Relaxed crystal structures

Hf2Ni2Pd (P4/mbm), relaxed in r2SCAN:
{"group": "P4/mbm", "cell": {"a": 6.945, "c": 3.214}, "sites": [["Hf", "4g", 0.1733, 0.6733, 0], ["Ni", "4h", 0.3746, 0.8746, 0.5], ["Pd", "2b", 0, 0, 0.5]]}

Ni5Pd7 (C2/m), relaxed in r2SCAN:
{"group": "C2/m", "cell": {"a": 13.602, "b": 2.717, "c": 10.763, "beta": 126.01}, "sites": [["Ni", "2a", 0, 0, 0], ["Ni", "4i", 0.0013, 0, 0.2626], ["Ni", "4i", 0.3295, 0, 0.4958], ["Pd", "2c", 0, 0, 0.5], ["Pd", "4i", 0.3305, 0, 0.2496], ["Pd", "4i", 0.345, 0, 0.7461], ["Pd", "4i", 0.3473, 0, 0.011]]}

Ni3Pd4 (C2/m), relaxed in r2SCAN:
{"group": "C2/m", "cell": {"a": 8.464, "b": 3.728, "c": 5.945, "beta": 96.79}, "sites": [["Ni", "2a", 0, 0, 0], ["Ni", "4i", 0.1398, 0, 0.429], ["Pd", "4i", 0.2907, 0, 0.8502], ["Pd", "4i", 0.4245, 0, 0.2937]]}

ZrNi4Pd (F-43m), relaxed in r2SCAN:
{"group": "F-43m", "cell": {"a": 6.736}, "sites": [["Zr", "4a", 0, 0, 0], ["Ni", "16e", 0.6242, 0.6242, 0.6242], ["Pd", "4c", 0.25, 0.25, 0.25]]}

Hf2Ni2Pd (I4/mmm), relaxed in r2SCAN:
{"group": "I4/mmm", "cell": {"a": 3.31, "c": 14.218}, "sites": [["Hf", "4e", 0, 0, 0.3828], ["Ni", "4e", 0, 0, 0.2015], ["Pd", "2a", 0, 0, 0]]}

NiPdTe (P21/m), no spin, relaxed in r2SCAN:
{"group": "P2_1/m", "cell": {"a": 4.082, "b": 4.031, "c": 6.14, "beta": 97.74}, "sites": [["Ni", "2e", 0.744, 0.25, -0.0036], ["Te", "2e", 0.2875, 0.25, 0.2626], ["Pd", "2e", 0.1881, 0.25, 0.7004]]}
